Relaxed point defects in In2O3 (Ia-3)

Each is one defect in a periodic cell, named by the atoms that it adds and removes. Nearby atoms may have rearranged, and its site needn't be the most stable one. Unless it was free, the lattice is the bulk crystal's, which may come from another functional.

One O vacancy (In32O47, charge +2), loosely relaxed in r2SCAN+rVV10:
79
Lattice="0 0 -10.1293 0 10.1293 0 10.1293 0 0" pbc="T T T"
In 7.59 5.405 -10.121
In 2.528 9.789 -10.123
In 5.069 2.544 -9.784
In 10.119 7.597 -9.786
O 1.034 3.556 -8.973
O 6.613 3.871 -8.99
O 1.561 6.274 -9.017
O 3.929 8.513 -8.993
O 8.561 8.926 -9.009
O 9.04 1.56 -8.927
O 6.164 6.644 -8.927
O 3.528 1.176 -8.842
O 6.274 1.104 -8.568
O 3.825 3.94 -8.559
O 8.924 6.168 -8.564
O 1.205 9.042 -8.547
In 4.847 9.946 -7.764
In 2.388 2.584 -7.726
In 7.618 2.53 -7.604
In 0.317 5.101 -7.588
In 5.373 5.081 -7.609
In 2.515 7.611 -7.601
In 7.623 7.562 -7.585
In 9.791 10.122 -7.597
O 1.301 1.131 -6.617
O 8.915 3.956 -6.614
O 3.866 6.24 -6.629
O 6.302 8.991 -6.623
O 6.052 3.389 -6.283
O 1.119 6.639 -6.255
O 9.041 8.558 -6.256
O 8.614 1.197 -6.173
O 1.586 3.856 -6.191
O 6.617 6.21 -6.177
O 3.57 9.101 -6.228
In 0.005 2.549 -5.376
In 5.088 7.597 -5.388
In 7.607 4.724 -5.053
In 2.539 5.421 -5.067
In 7.636 9.788 -5.052
In 2.408 0.234 -5.024
In 10.103 7.558 -4.709
In 5.158 2.6 -4.598
O 3.518 3.859 -3.978
O 6.663 1.204 -3.941
O 9.02 3.493 -3.856
O 8.552 6.256 -3.947
O 3.955 6.639 -3.868
O 6.188 8.571 -3.876
O 1.538 8.87 -3.93
O 1.092 1.526 -3.847
O 3.886 1.113 -3.744
O 6.299 3.993 -3.464
O 1.2 6.144 -3.499
O 8.935 9.012 -3.487
In 2.524 2.534 -2.561
In 5.411 10.121 -2.561
In 7.618 2.534 -2.5
In 4.726 5.082 -2.52
In 9.779 5.066 -2.521
In 2.518 7.572 -2.511
In 7.602 7.595 -2.524
In 0.325 10.095 -2.49
O 8.938 1.1 -1.554
O 1.195 3.94 -1.59
O 6.269 6.17 -1.566
O 3.855 9.064 -1.599
O 6.149 1.557 -1.203
O 3.944 3.479 -1.208
O 9.018 6.629 -1.191
O 1.117 8.56 -1.176
O 1.611 1.207 -1.095
O 8.555 3.868 -1.093
O 3.504 6.262 -1.115
O 6.623 8.935 -1.115
In 10.114 2.533 -0.368
In 5.081 7.585 -0.381
In 7.615 0.322 -0.012
In 2.501 4.75 -0.035

One O vacancy (In32O47, charge +1, atomic moments summing to 0.6 μB), relaxed in r2SCAN+rVV10:
79
Lattice="0 0 -10.1293 0 10.1293 0 10.1293 0 0" pbc="T T T"
In 2.535 9.793 -10.123
In 5.072 2.541 -9.786
In 10.125 7.595 -9.788
O 6.624 3.871 -9.01
O 1.565 6.269 -9.018
O 3.95 8.537 -8.967
O 8.568 8.927 -9.015
O 3.523 1.186 -8.897
O 9.038 1.559 -8.929
O 1.079 3.521 -8.942
O 6.173 6.641 -8.934
O 6.276 1.105 -8.57
O 3.848 3.955 -8.563
O 8.93 6.167 -8.566
O 1.208 9.035 -8.552
In 4.805 10.021 -7.694
In 7.616 2.532 -7.609
In 2.469 2.575 -7.645
In 0.328 5.086 -7.59
In 5.389 5.081 -7.609
In 2.524 7.608 -7.6
In 7.619 7.573 -7.59
In 9.797 10.126 -7.596
O 1.27 1.121 -6.614
O 8.919 3.958 -6.619
O 3.867 6.222 -6.629
O 6.292 8.995 -6.629
O 6.1 3.432 -6.296
O 1.117 6.64 -6.258
O 9.036 8.561 -6.259
O 8.6 1.197 -6.177
O 1.569 3.866 -6.172
O 6.623 6.229 -6.177
O 3.548 9.054 -6.208
In -0.001 2.542 -5.382
In 5.082 7.598 -5.393
In 7.595 4.718 -5.059
In 2.536 5.418 -5.063
In 7.619 9.792 -5.059
In 2.446 0.273 -5.029
In 5.094 2.553 -4.699
In 10.109 7.57 -4.714
O 6.643 1.201 -3.954
O 3.501 3.858 -3.971
O 8.553 6.253 -3.953
O 9.013 3.494 -3.859
O 3.955 6.637 -3.867
O 6.183 8.567 -3.873
O 1.545 8.89 -3.939
O 1.086 1.538 -3.845
O 3.871 1.104 -3.655
O 6.262 3.954 -3.503
O 1.196 6.155 -3.497
O 8.931 9.014 -3.491
In 5.407 10.123 -2.554
In 2.524 2.533 -2.55
In 7.601 2.53 -2.518
In 4.724 5.065 -2.531
In 9.782 5.061 -2.527
In 2.522 7.579 -2.516
In 7.598 7.592 -2.531
In 0.325 10.104 -2.5
O 8.935 1.105 -1.557
O 1.195 3.946 -1.575
O 6.266 6.163 -1.574
O 3.858 9.047 -1.587
O 6.157 1.556 -1.203
O 3.949 3.481 -1.204
O 9.021 6.629 -1.197
O 1.115 8.562 -1.181
O 1.596 1.203 -1.096
O 8.557 3.862 -1.103
O 3.503 6.26 -1.114
O 6.627 8.93 -1.115
In 10.124 2.533 -0.351
In 5.076 7.586 -0.369
In 7.61 0.325 -0.009
In 2.516 4.737 -0.02
In 7.595 5.404 -0.001

One In vacancy (In31O48, charge -3), relaxed in r2SCAN+rVV10:
79
Lattice="0 0 -10.1293 0 10.1293 0 10.1293 0 0" pbc="T T T"
In 7.556 0.355 -10.086
In 2.564 4.714 -10.106
In 7.607 5.407 -10.12
In 2.585 9.79 -10.078
In 0.024 7.6 -9.776
In 5.049 2.446 -9.721
O 3.307 1.391 -9.241
O 6.644 3.884 -9.025
O 1.563 6.251 -9.016
O 3.837 8.427 -9.035
O 8.575 8.93 -9.044
O 9.072 1.57 -8.922
O 1.104 3.518 -8.928
O 6.193 6.622 -8.947
O 6.314 1.149 -8.6
O 3.886 3.986 -8.55
O 8.93 6.19 -8.553
O 1.172 9.021 -8.557
In 9.79 -0.001 -7.599
In 2.573 2.481 -7.61
In 7.563 2.486 -7.596
In 0.347 5.065 -7.598
In 5.43 5.064 -7.598
In 2.573 7.647 -7.585
In 7.564 7.643 -7.601
O 1.172 1.108 -6.638
O 8.93 3.94 -6.643
O 3.886 6.142 -6.645
O 6.314 8.979 -6.597
O 1.104 6.611 -6.267
O 9.073 8.559 -6.274
O 8.576 1.198 -6.153
O 3.838 1.699 -6.161
O 6.193 3.506 -6.249
O 1.562 3.878 -6.18
O 6.645 6.244 -6.17
O 3.307 8.738 -5.955
In 5.05 7.682 -5.476
In 0.023 2.528 -5.419
In 2.585 0.338 -5.117
In 7.606 4.722 -5.076
In 2.564 5.415 -5.089
In 7.555 9.773 -5.11
In 5.048 2.526 -4.739
In 0.032 7.616 -4.735
O 6.644 1.204 -3.964
O 8.585 6.261 -3.955
O 1.122 1.581 -3.875
O 9.032 3.502 -3.868
O 3.484 3.882 -3.923
O 3.992 6.624 -3.881
O 1.525 8.967 -3.911
O 6.162 8.549 -3.834
O 3.88 1.105 -3.462
O 6.271 3.958 -3.501
O 1.213 6.176 -3.505
O 8.91 9.025 -3.51
In 2.559 7.621 -2.562
In 0.331 -0.001 -2.532
In 5.423 -0.001 -2.533
In 2.558 2.507 -2.504
In 7.596 2.53 -2.531
In 4.722 5.064 -2.534
In 9.812 5.064 -2.533
In 7.595 7.599 -2.534
O 8.911 1.103 -1.557
O 1.213 3.953 -1.561
O 6.27 6.17 -1.565
O 3.88 9.024 -1.605
O 1.526 1.161 -1.154
O 6.162 1.579 -1.232
O 3.991 3.506 -1.186
O 9.033 6.627 -1.199
O 1.123 8.546 -1.191
O 8.585 3.868 -1.111
O 3.486 6.246 -1.145
O 6.645 8.924 -1.102
In 0.031 2.512 -0.332
In 5.049 7.602 -0.328

One In vacancy (In31O48, charge -2, atomic moments summing to 0.9 μB), loosely relaxed in r2SCAN+rVV10:
79
Lattice="0 0 -10.1293 0 10.1293 0 10.1293 0 0" pbc="T T T"
In 7.576 0.334 -10.108
In 2.554 4.714 -10.112
In 2.582 9.773 -10.086
In 0.024 7.592 -9.787
In 5.036 2.462 -9.732
O 3.34 1.352 -9.204
O 6.635 3.854 -9.023
O 1.563 6.25 -9.018
O 3.853 8.437 -9.028
O 8.573 8.925 -9.042
O 9.038 1.569 -8.923
O 1.105 3.503 -8.924
O 6.19 6.604 -8.948
O 6.314 1.129 -8.575
O 3.878 3.979 -8.552
O 8.932 6.174 -8.566
O 1.168 9.017 -8.561
In 9.79 -0.001 -7.598
In 2.568 2.486 -7.598
In 7.58 2.51 -7.574
In 0.352 5.065 -7.598
In 5.413 5.063 -7.598
In 2.571 7.643 -7.599
In 7.58 7.618 -7.625
O 1.167 1.11 -6.633
O 8.932 3.955 -6.631
O 3.881 6.153 -6.641
O 6.315 8.997 -6.619
O 1.108 6.627 -6.272
O 9.034 8.559 -6.273
O 8.573 1.202 -6.155
O 3.853 1.694 -6.168
O 6.191 3.523 -6.247
O 1.561 3.881 -6.177
O 6.636 6.273 -6.174
O 3.349 8.783 -5.995
In 5.041 7.662 -5.46
In 0.022 2.536 -5.409
In 2.583 0.36 -5.109
In 7.604 4.733 -5.067
In 2.554 5.414 -5.083
In 7.577 9.796 -5.086
In 5.044 2.536 -4.732
In 0.026 7.615 -4.738
O 6.639 1.208 -3.952
O 8.582 6.266 -3.959
O 1.122 1.578 -3.869
O 9.028 3.504 -3.865
O 3.483 3.886 -3.923
O 3.984 6.629 -3.881
O 6.177 8.558 -3.866
O 1.545 8.962 -3.937
O 3.881 1.111 -3.459
O 6.27 3.959 -3.498
O 1.207 6.179 -3.508
O 8.923 9.025 -3.507
In 2.552 7.615 -2.56
In 0.344 -0.001 -2.534
In 5.417 0 -2.532
In 2.553 2.513 -2.505
In 7.598 2.533 -2.526
In 4.72 5.064 -2.533
In 9.812 5.064 -2.533
In 7.6 7.596 -2.538
O 8.921 1.102 -1.561
O 1.208 3.95 -1.559
O 6.27 6.17 -1.569
O 3.881 9.018 -1.607
O 6.176 1.57 -1.199
O 3.985 3.501 -1.185
O 9.029 6.623 -1.201
O 1.121 8.55 -1.199
O 1.541 1.164 -1.134
O 8.582 3.862 -1.107
O 3.484 6.243 -1.144
O 6.64 8.92 -1.114
In 0.027 2.511 -0.33
In 5.044 7.593 -0.334
In 7.603 5.393 0

One interstitial O atom (In32O49, charge -2), loosely relaxed in r2SCAN+rVV10:
81
Lattice="0 0 -10.1293 0 10.1293 0 10.1293 0 0" pbc="T T T"
In 7.574 0.377 -10.117
In 7.61 5.395 -10.127
In 2.399 9.853 -10.023
In 5.077 2.542 -9.792
In 0.015 7.572 -9.753
O 1.081 1.079 -9.05
O 3.673 1.162 -9.094
O 8.768 1.721 -8.99
O 1.038 3.671 -8.968
O 6.581 3.913 -9.023
O 1.612 6.25 -9.023
O 8.559 8.958 -9.045
O 6.167 6.655 -8.932
O 3.928 8.551 -8.909
O 3.825 3.918 -8.561
O 6.253 1.107 -8.521
O 8.915 6.176 -8.549
O 1.144 8.764 -8.41
In 2.356 2.354 -7.777
In 9.856 0.106 -7.733
In 7.547 2.568 -7.574
In 0.34 5.075 -7.587
In 5.363 5.069 -7.618
In 2.559 7.544 -7.562
In 7.613 7.632 -7.603
In 4.723 10.126 -7.6
O 8.914 3.989 -6.603
O 3.877 6.15 -6.59
O 6.266 9.019 -6.617
O 1.165 1.036 -6.459
O 3.92 1.569 -6.309
O 6.152 3.54 -6.256
O 9.034 8.587 -6.275
O 8.554 1.221 -6.205
O 1.572 3.822 -6.213
O 6.635 6.274 -6.181
O 1.11 6.578 -6.217
O 3.53 8.912 -6.142
In -0.001 2.53 -5.41
In 5.082 7.595 -5.385
In 2.545 0.338 -5.055
In 7.597 4.746 -5.052
In 2.514 5.36 -5.061
In 7.634 9.803 -5.09
In 5.072 2.511 -4.77
In 0.006 7.607 -4.736
O 6.658 1.198 -3.965
O 3.543 3.874 -3.98
O 1.584 8.912 -3.954
O 1.109 1.61 -3.879
O 9.022 3.513 -3.867
O 8.571 6.274 -3.937
O 3.951 6.633 -3.857
O 6.196 8.569 -3.857
O 3.916 1.108 -3.552
O 6.276 3.948 -3.498
O 1.201 6.165 -3.475
O 8.95 9.026 -3.502
In 0.38 0.012 -2.558
In 2.57 2.556 -2.585
In 5.397 0.003 -2.523
In 7.635 2.527 -2.519
In 9.805 5.041 -2.499
In 4.747 5.079 -2.536
In 2.53 7.611 -2.498
In 7.622 7.62 -2.51
O 8.961 1.085 -1.574
O 1.224 3.926 -1.58
O 6.275 6.193 -1.562
O 3.858 9.031 -1.543
O 1.724 1.14 -1.365
O 6.179 1.581 -1.218
O 3.992 3.527 -1.219
O 9.029 6.628 -1.183
O 1.087 8.556 -1.172
O 8.589 3.856 -1.099
O 3.516 6.264 -1.11
O 6.631 8.948 -1.104
In 0.11 2.397 -0.277
In 5.043 7.632 -0.328
In 2.533 4.719 -0.005

One interstitial O atom (In32O49, charge -1, atomic moments summing to 0.9 μB), loosely relaxed in r2SCAN+rVV10:
81
Lattice="0 0 -10.1293 0 10.1293 0 10.1293 0 0" pbc="T T T"
In 7.571 0.368 -10.119
In 7.604 5.402 -10.128
In 2.495 9.812 -10.078
In 5.09 2.549 -9.799
In 0.007 7.583 -9.767
O 1.145 1.008 -9.05
O 3.678 1.168 -9.09
O 8.826 1.682 -8.962
O 1.066 3.606 -8.966
O 6.597 3.905 -9.019
O 1.588 6.255 -9.017
O 8.563 8.953 -9.04
O 6.171 6.65 -8.932
O 3.937 8.542 -8.914
O 3.835 3.931 -8.567
O 8.924 6.178 -8.556
O 6.271 1.108 -8.525
O 1.161 8.839 -8.439
In 9.79 0.073 -7.677
In 2.43 2.393 -7.733
In 7.552 2.564 -7.572
In 0.338 5.065 -7.592
In 5.374 5.069 -7.613
In 2.557 7.554 -7.563
In 7.609 7.615 -7.598
In 4.739 10.123 -7.6
O 8.918 3.98 -6.61
O 3.874 6.154 -6.602
O 6.27 9.015 -6.619
O 1.165 1.051 -6.515
O 3.927 1.559 -6.296
O 6.151 3.53 -6.255
O 9.029 8.583 -6.272
O 8.553 1.22 -6.185
O 1.574 3.824 -6.214
O 6.632 6.269 -6.179
O 1.108 6.59 -6.234
O 3.523 8.916 -6.152
In 0 2.536 -5.406
In 5.078 7.593 -5.389
In 2.543 0.332 -5.058
In 7.595 4.74 -5.055
In 2.517 5.37 -5.067
In 7.619 9.798 -5.079
In 5.063 2.518 -4.756
In 0.004 7.604 -4.735
O 6.644 1.199 -3.967
O 3.525 3.874 -3.977
O 1.115 1.587 -3.876
O 9.024 3.508 -3.865
O 8.567 6.272 -3.944
O 3.951 6.63 -3.862
O 6.187 8.568 -3.858
O 1.575 8.92 -3.949
O 3.892 1.112 -3.528
O 6.27 3.951 -3.501
O 1.199 6.167 -3.486
O 8.944 9.025 -3.5
In 2.556 2.565 -2.573
In 0.363 0.009 -2.548
In 5.401 0.007 -2.529
In 7.62 2.53 -2.529
In 4.742 5.078 -2.539
In 9.797 5.053 -2.512
In 2.53 7.602 -2.515
In 7.612 7.614 -2.519
O 8.952 1.092 -1.566
O 1.209 3.942 -1.573
O 6.272 6.187 -1.565
O 3.864 9.027 -1.559
O 1.657 1.198 -1.27
O 6.183 1.579 -1.216
O 3.982 3.524 -1.217
O 9.027 6.634 -1.189
O 1.103 8.573 -1.172
O 8.575 3.861 -1.104
O 3.508 6.269 -1.11
O 6.629 8.945 -1.106
In 0.039 2.459 -0.3
In 5.055 7.617 -0.334
In 2.536 4.726 -0.008

One interstitial In atom (In33O48, charge +3), loosely relaxed in r2SCAN+rVV10:
81
Lattice="0 0 -10.1293 0 10.1293 0 10.1293 0 0" pbc="T T T"
In 5.109 2.557 -9.827
In 10.112 7.607 -9.819
O 3.441 1.208 -8.973
O 6.687 3.848 -9.026
O 1.539 6.276 -9.023
O 3.977 8.551 -8.978
O 8.558 8.925 -8.985
O 9.201 1.54 -8.939
O 1.162 3.44 -8.919
O 6.162 6.62 -8.946
In 1.296 1.292 -8.837
O 6.279 1.107 -8.594
O 3.934 4.01 -8.612
O 8.925 6.181 -8.581
O 1.194 9.197 -8.592
In 7.593 2.51 -7.584
In 0.305 5.108 -7.572
In 5.471 5.082 -7.597
In 2.548 7.591 -7.62
In 7.546 7.552 -7.606
In 4.746 10.107 -7.606
In 9.614 9.924 -7.392
In 2.901 2.9 -7.232
O 1.21 1.157 -6.692
O 3.857 6.141 -6.663
O 8.935 3.918 -6.649
O 6.253 9.007 -6.645
O 6.143 3.467 -6.276
O 1.107 6.685 -6.282
O 8.554 1.153 -6.156
O 4.012 1.518 -6.201
O 6.617 6.247 -6.169
O 8.914 8.431 -6.181
O 3.484 8.933 -6.212
O 1.521 3.931 -6.119
In 10.11 2.525 -5.386
In 5.055 7.582 -5.416
In 7.584 4.714 -5.078
In 2.559 0.303 -5.023
In 2.535 5.469 -5.048
In 7.543 9.743 -5.028
In 5.083 2.533 -4.663
In 10.121 7.575 -4.688
O 6.622 1.184 -3.971
O 3.47 3.855 -3.989
O 8.541 6.256 -3.979
O 1.109 1.535 -3.853
O 9.009 3.485 -3.879
O 3.965 6.614 -3.884
O 6.154 8.539 -3.874
O 1.552 8.923 -3.95
O 6.249 3.961 -3.516
O 1.186 6.16 -3.511
O 8.918 9.019 -3.482
O 3.85 1.104 -3.446
In 7.554 2.524 -2.586
In 9.746 5.103 -2.589
In 2.527 7.543 -2.58
In 7.579 7.576 -2.553
In 5.444 10.118 -2.556
In 2.513 2.547 -2.539
In 4.716 5.052 -2.549
In 0.313 10.108 -2.523
O 3.953 8.911 -1.701
O 8.926 1.144 -1.574
O 1.155 3.974 -1.578
O 6.259 6.151 -1.591
O 6.183 1.549 -1.207
O 3.921 3.482 -1.198
O 8.433 3.949 -1.218
O 9.023 6.648 -1.214
O 1.148 8.555 -1.207
O 3.487 6.251 -1.123
O 6.65 8.916 -1.111
O 1.541 1.191 -0.933
In 9.926 2.737 -0.517
In 5.106 7.54 -0.387
In 2.742 9.611 -0.208
In 7.608 0.31 -0.021
In 2.528 4.744 -0.023
In 7.578 5.442 -0.012

One interstitial In atom (In33O48, charge +1), loosely relaxed in r2SCAN+rVV10:
81
Lattice="0 0 -10.1293 0 10.1293 0 10.1293 0 0" pbc="T T T"
In 5.103 2.553 -9.826
In 10.12 7.61 -9.81
O 3.458 1.212 -8.986
O 6.681 3.851 -9.027
O 1.539 6.272 -9.026
O 3.987 8.545 -8.978
O 8.555 8.922 -8.981
O 9.161 1.549 -8.93
O 1.152 3.454 -8.915
O 6.161 6.618 -8.944
In 1.284 1.28 -8.849
O 6.276 1.104 -8.594
O 3.931 4.022 -8.621
O 8.92 6.181 -8.576
O 1.201 9.158 -8.583
In 7.593 2.509 -7.587
In 0.307 5.1 -7.577
In 5.462 5.078 -7.597
In 2.545 7.592 -7.622
In 7.545 7.553 -7.605
In 4.747 10.106 -7.61
In 9.627 9.919 -7.381
In 2.883 2.884 -7.249
O 1.214 1.146 -6.675
O 3.857 6.146 -6.659
O 8.929 3.924 -6.643
O 6.255 9.006 -6.641
O 6.147 3.471 -6.275
O 1.105 6.678 -6.28
O 4.023 1.51 -6.205
O 6.612 6.247 -6.165
O 8.907 8.422 -6.174
O 3.489 8.926 -6.206
O 8.546 1.153 -6.146
O 1.511 3.928 -6.107
In 10.108 2.521 -5.386
In 5.052 7.586 -5.415
In 7.588 4.715 -5.081
In 2.536 5.459 -5.053
In 2.555 0.304 -5.03
In 7.545 9.745 -5.026
In 5.079 2.533 -4.672
In 10.127 7.578 -4.691
O 6.62 1.186 -3.972
O 3.474 3.855 -3.986
O 8.542 6.26 -3.977
O 1.106 1.536 -3.857
O 9.008 3.489 -3.877
O 3.968 6.609 -3.883
O 6.156 8.539 -3.87
O 1.557 8.917 -3.949
O 3.853 1.103 -3.453
O 6.25 3.964 -3.521
O 1.188 6.157 -3.512
O 8.923 9.021 -3.479
In 7.555 2.525 -2.588
In 9.748 5.104 -2.587
In 2.527 7.541 -2.578
In 5.442 10.124 -2.553
In 2.511 2.543 -2.539
In 4.718 5.049 -2.545
In 7.585 7.582 -2.548
In 0.322 10.116 -2.52
O 3.96 8.903 -1.71
O 8.924 1.149 -1.577
O 1.155 3.984 -1.583
O 6.264 6.153 -1.591
O 6.183 1.554 -1.213
O 3.927 3.487 -1.204
O 8.425 3.956 -1.225
O 9.025 6.652 -1.209
O 1.153 8.553 -1.209
O 3.491 6.253 -1.124
O 6.654 8.92 -1.109
O 1.55 1.199 -0.972
In 9.921 2.748 -0.502
In 5.107 7.542 -0.385
In 2.754 9.625 -0.215
In 7.612 0.319 -0.014
In 2.524 4.744 -0.023
In 7.581 5.44 -0.005

One interstitial In atom (In33O48, charge +2, atomic moments summing to 0.7 μB), loosely relaxed in r2SCAN+rVV10:
81
Lattice="0 0 -10.1293 0 10.1293 0 10.1293 0 0" pbc="T T T"
In 5.105 2.554 -9.826
In 10.115 7.608 -9.815
O 3.454 1.21 -8.981
O 6.684 3.849 -9.027
O 1.539 6.277 -9.025
O 3.982 8.547 -8.977
O 8.557 8.922 -8.985
O 9.185 1.543 -8.932
O 1.155 3.451 -8.919
O 6.163 6.619 -8.946
In 1.297 1.293 -8.836
O 6.28 1.105 -8.594
O 3.933 4.018 -8.618
O 8.923 6.18 -8.579
O 1.2 9.182 -8.588
In 7.595 2.51 -7.587
In 0.306 5.103 -7.576
In 5.467 5.081 -7.598
In 2.546 7.593 -7.62
In 7.547 7.552 -7.606
In 4.747 10.107 -7.609
In 9.621 9.923 -7.391
In 2.9 2.899 -7.234
O 1.211 1.149 -6.679
O 3.856 6.142 -6.661
O 8.932 3.921 -6.646
O 6.254 9.006 -6.644
O 6.144 3.469 -6.277
O 1.106 6.681 -6.282
O 8.549 1.153 -6.151
O 4.019 1.513 -6.202
O 6.615 6.247 -6.167
O 8.912 8.428 -6.18
O 3.487 8.93 -6.209
O 1.516 3.929 -6.113
In 10.109 2.522 -5.386
In 5.052 7.583 -5.417
In 7.586 4.714 -5.081
In 2.556 0.304 -5.028
In 2.534 5.464 -5.049
In 7.544 9.744 -5.028
In 5.082 2.532 -4.666
In 10.124 7.577 -4.691
O 6.621 1.184 -3.97
O 3.471 3.854 -3.989
O 8.541 6.257 -3.978
O 1.107 1.536 -3.853
O 9.009 3.486 -3.878
O 3.966 6.612 -3.883
O 6.154 8.539 -3.873
O 1.554 8.92 -3.95
O 6.25 3.962 -3.518
O 1.186 6.16 -3.511
O 8.92 9.02 -3.481
O 3.851 1.102 -3.45
In 7.555 2.524 -2.586
In 9.747 5.102 -2.589
In 2.527 7.544 -2.578
In 7.581 7.578 -2.551
In 5.442 10.121 -2.553
In 2.512 2.543 -2.538
In 4.716 5.05 -2.547
In 0.317 10.112 -2.522
O 3.953 8.909 -1.703
O 8.924 1.144 -1.575
O 1.155 3.979 -1.582
O 6.26 6.151 -1.591
O 6.182 1.551 -1.21
O 3.924 3.484 -1.201
O 8.431 3.95 -1.221
O 9.023 6.649 -1.212
O 1.148 8.554 -1.208
O 3.489 6.251 -1.125
O 6.651 8.918 -1.11
O 1.544 1.197 -0.948
In 9.926 2.738 -0.511
In 5.105 7.542 -0.385
In 2.742 9.618 -0.207
In 7.61 0.314 -0.018
In 2.524 4.744 -0.024
In 7.58 5.44 -0.009

O in place of one In atom (In31O49, charge +1, atomic moments summing to 1.7 μB), loosely relaxed in r2SCAN+rVV10:
80
Lattice="0 0 -10.1293 0 10.1293 0 10.1293 0 0" pbc="T T T"
In 2.559 9.795 -10.089
In 4.99 2.533 -9.799
In 0.028 7.569 -9.815
O 3.459 1.286 -9.122
O 6.598 3.765 -9.013
O 1.566 6.262 -9.011
O 3.874 8.45 -9.003
O 8.553 8.893 -9.036
O 8.908 1.549 -8.948
O 1.073 3.483 -8.93
O 6.183 6.587 -8.945
O 3.84 3.978 -8.579
O 8.937 6.122 -8.598
O 1.157 9.024 -8.559
O 6.263 0.862 -8.358
In 9.755 -0.001 -7.599
In 2.523 2.492 -7.627
In 7.646 2.607 -7.554
In 0.366 5.063 -7.6
In 5.361 5.064 -7.6
In 7.647 7.52 -7.643
In 2.523 7.635 -7.572
O 5.443 10.123 -7.604
O 6.262 9.264 -6.843
O 1.156 1.104 -6.639
O 8.937 4.006 -6.601
O 3.84 6.149 -6.619
O 6.181 3.541 -6.254
O 1.072 6.644 -6.268
O 8.908 8.58 -6.251
O 8.553 1.236 -6.163
O 3.872 1.677 -6.195
O 1.566 3.867 -6.187
O 6.599 6.362 -6.185
O 3.457 8.84 -6.075
In 0.028 2.559 -5.383
In 4.99 7.594 -5.398
In 2.557 0.333 -5.11
In 7.583 4.76 -5.053
In 2.51 5.4 -5.062
In 7.668 9.871 -4.976
In 5.061 2.558 -4.711
In 10.126 7.608 -4.732
O 3.487 3.873 -3.955
O 8.561 6.273 -3.974
O 6.204 8.604 -3.993
O 1.565 8.935 -3.969
O 6.629 1.225 -3.895
O 1.126 1.559 -3.874
O 9.013 3.509 -3.857
O 3.952 6.623 -3.844
O 3.876 1.113 -3.495
O 6.26 3.967 -3.49
O 1.189 6.18 -3.504
O 8.952 9.023 -3.475
In 7.592 7.572 -2.569
In 0.387 -0.001 -2.534
In 5.391 -0.001 -2.535
In 2.526 2.53 -2.537
In 7.591 2.557 -2.501
In 4.702 5.064 -2.534
In 9.798 5.064 -2.534
In 2.527 7.598 -2.531
O 8.951 1.106 -1.594
O 1.189 3.948 -1.565
O 6.26 6.162 -1.58
O 3.877 9.016 -1.574
O 3.951 3.505 -1.224
O 9.014 6.621 -1.212
O 1.126 8.569 -1.195
O 6.631 8.903 -1.176
O 1.565 1.193 -1.099
O 6.203 1.524 -1.078
O 8.561 3.855 -1.096
O 3.489 6.256 -1.113
In 5.063 7.57 -0.357
In 10.125 2.521 -0.337
In 7.667 0.259 -0.092
In 2.511 4.728 -0.007
In 7.584 5.367 -0.017

O in place of one In atom (In31O49, charge -1), loosely relaxed in r2SCAN+rVV10:
80
Lattice="0 0 -10.1293 0 10.1293 0 10.1293 0 0" pbc="T T T"
In 2.527 4.712 -10.12
In 2.599 9.77 -10.07
In 4.992 2.48 -9.758
In 0.043 7.564 -9.804
O 3.435 1.291 -9.136
O 6.61 3.761 -9.019
O 1.56 6.237 -9.007
O 3.836 8.378 -9.048
O 8.573 8.889 -9.045
O 8.95 1.547 -8.938
O 1.088 3.471 -8.922
O 6.195 6.566 -8.945
O 3.858 3.979 -8.568
O 8.937 6.123 -8.589
O 1.154 9.014 -8.557
O 6.352 0.901 -8.373
In 7.627 7.548 -7.652
In 2.559 2.468 -7.607
In 0.37 5.058 -7.595
In 5.38 5.056 -7.597
In 2.566 7.65 -7.584
In 9.773 10.119 -7.596
O 5.514 0.044 -7.524
In 7.625 2.563 -7.543
O 6.357 9.212 -6.803
O 1.149 1.099 -6.635
O 8.934 3.988 -6.605
O 3.862 6.135 -6.624
O 1.094 6.644 -6.271
O 8.952 8.559 -6.256
O 6.193 3.545 -6.247
O 1.555 3.878 -6.182
O 6.614 6.353 -6.175
O 8.572 1.22 -6.148
O 3.82 1.744 -6.139
O 3.437 8.821 -6.047
In 0.039 2.547 -5.387
In 4.997 7.633 -5.433
In 2.595 0.343 -5.12
In 7.584 4.753 -5.054
In 2.53 5.402 -5.073
In 7.635 9.842 -5.016
In 5.027 2.553 -4.718
In 0.015 7.613 -4.735
O 8.57 6.265 -3.966
O 6.2 8.58 -3.956
O 1.549 8.951 -3.956
O 6.628 1.216 -3.914
O 1.124 1.564 -3.864
O 9.01 3.502 -3.858
O 3.464 3.888 -3.911
O 3.97 6.624 -3.865
O 6.256 3.955 -3.489
O 1.191 6.175 -3.508
O 8.935 9.015 -3.481
O 3.882 1.11 -3.448
In 2.537 7.607 -2.555
In 7.588 7.572 -2.556
In 2.535 2.506 -2.509
In 7.588 2.537 -2.505
In 4.696 5.056 -2.532
In 9.805 5.056 -2.532
In 0.376 10.119 -2.53
In 5.401 10.119 -2.531
O 8.935 1.093 -1.582
O 1.19 3.936 -1.554
O 6.258 6.153 -1.574
O 3.882 9.002 -1.612
O 3.968 3.488 -1.198
O 3.465 6.224 -1.152
O 9.013 6.61 -1.206
O 1.128 8.547 -1.196
O 1.549 1.162 -1.104
O 6.2 1.528 -1.1
O 8.569 3.846 -1.097
O 6.629 8.893 -1.147
In 0.012 2.498 -0.328
In 5.029 7.557 -0.345
In 7.634 0.265 -0.045
In 7.585 5.359 -0.009
